Relaxed point defects in MnFeSi2 (Immm)

Each is one defect in a periodic cell, named by the atoms that it adds and removes. Nearby atoms may have rearranged, and its site needn't be the most stable one. Unless it was free, the lattice is the bulk crystal's, which may come from another functional.

One interstitial N atom (Fe12Mn12NSi24, net moment 54.9 μB), relaxed in r2SCAN with the lattice free:
49
Lattice="4.829 7.6505 0 4.829 -7.6503 0 -2.4145 3.8251 -8.0915" pbc="T T T"
Fe 2.461 -1.938 -8.086
Fe 2.465 1.929 -8.088
Si -1.177 3.795 -8.072
Si 1.167 3.793 -8.071
Si 5.997 3.849 -8.072
Si 3.652 3.851 -8.071
Fe 2.354 5.715 -8.088
Fe 2.358 9.582 -8.086
Mn -0.01 1.939 -6.597
Mn 4.829 2.012 -6.585
Mn -0.009 5.632 -6.585
Mn 4.83 5.705 -6.597
Si 2.42 -1.19 -5.921
Si 2.422 1.168 -5.941
Mn 2.41 3.822 -5.855
Si 2.398 6.476 -5.941
Si 2.4 8.834 -5.921
Mn 7.239 3.822 -5.844
Si 4.824 -0.003 -4.867
Si 0.001 3.807 -4.822
Si 4.819 3.837 -4.822
Si 4.824 7.647 -4.845
Fe 1.209 1.918 -4.077
Fe 3.617 1.92 -4.079
Fe 1.202 5.724 -4.079
Fe 3.611 5.726 -4.077
Fe 3.619 -5.716 -4.038
Fe 3.621 -1.942 -4.041
Fe 6.028 1.936 -4.041
Fe 6.03 5.71 -4.038
Si 2.413 0 -3.393
Si 7.236 -0.006 -3.393
Si 2.41 3.822 -3.216
Si 7.239 3.822 -3.168
Si 4.902 -5.024 -2.176
Si 4.901 -2.634 -2.176
Mn 4.824 -0.003 -2.246
Si 4.748 2.628 -2.176
Si 4.746 5.018 -2.176
Mn 4.824 7.647 -2.242
Mn 2.409 -1.645 -1.557
Mn 7.239 1.639 -1.557
Mn 7.238 -1.707 -1.528
Mn 2.411 1.701 -1.528
N 7.239 3.822 -1.338
Si 3.631 -3.829 -0.009
Si 6.088 -3.832 -0.028
Si 3.561 3.826 -0.028
Si 6.018 3.823 -0.009
